Relaxed structures: Fm-3m PbTe(100) on I4/mmm CaO2(001)

1 cell of PbTe(100) on 2 of CaO2(001), with [01-1] along [110]; the film is strained by +0.6% and +0.6% in the plane and +0.1% along its normal. The learned potential PET-MAD placed the film on the substrate, for up to three pairs of terminations. DFT then relaxed up to 6 Å on each side of the interface, with the rest of the substrate held and the rest of the film rigid, and the same atoms of each slab alone.

The interface (12 Ca, 24 O, 7 Pb and 7 Te atoms), relaxed in r2SCAN+rVV10:
50
Lattice="3.2731 3.2731 0 -3.2731 3.2731 0 0 0 53.76" pbc="T T F"
O -0.003 3.264 6.687
O -0.002 6.537 6.687
Ca -1.639 4.902 7.509
Ca 1.634 4.902 7.509
O 0 3.267 8.196
O 0 6.54 8.196
O 1.622 1.641 10.049
O 1.622 4.914 10.049
Ca -0.01 3.274 10.811
Ca 3.264 3.274 10.811
O -1.637 1.637 11.546
O 1.637 1.637 11.546
O 0 0 13.36
O 0 3.273 13.36
Ca -1.637 1.637 14.111
Ca 1.637 1.637 14.111
O 0 0 14.863
O 0 3.273 14.863
O -1.637 1.637 16.677
O 1.637 1.637 16.677
Ca 0 0 17.428
Ca 0 3.273 17.428
O -1.637 1.637 18.18
O 1.637 1.637 18.18
O 0 0 19.994
O 0 3.273 19.994
Ca 1.66 4.883 20.727
Ca -1.613 4.882 20.764
O 0.047 3.221 21.488
O 0.052 6.489 21.479
O 1.593 1.685 23.316
O -1.634 1.65 23.353
Ca 0 0.001 23.885
Ca -0.004 3.277 24.198
O -1.627 4.895 24.822
O 1.655 4.886 24.86
Te -0.356 3.68 27.643
Pb -0.479 0.537 27.678
Pb -0.365 3.689 30.746
Te -0.354 0.404 30.761
Pb -0.387 0.44 34.059
Te -0.387 3.713 34.059
Te -0.387 0.44 37.318
Pb -0.387 3.713 37.318
Pb -0.387 0.44 40.577
Te -0.387 3.713 40.577
Te -0.383 0.43 43.871
Pb -0.379 3.71 43.97
Pb -0.388 0.451 46.939
Te -0.387 3.709 47.087

The strained slab of Fm-3m PbTe(100) alone (7 Pb and 7 Te atoms), relaxed in r2SCAN+rVV10:
14
Lattice="3.2731 3.2731 0 -3.2731 3.2731 0 0 0 33.6" pbc="T T F"
Te -0.417 3.755 7.042
Pb -0.421 0.493 7.216
Pb -0.418 3.761 10.157
Te -0.419 0.485 10.261
Pb -0.421 0.488 13.54
Te -0.421 3.761 13.54
Te -0.421 0.488 16.799
Pb -0.421 3.761 16.799
Pb -0.421 0.488 20.058
Te -0.421 3.761 20.058
Te -0.417 0.478 23.352
Pb -0.414 3.757 23.45
Pb -0.422 0.499 26.419
Te -0.421 3.756 26.567
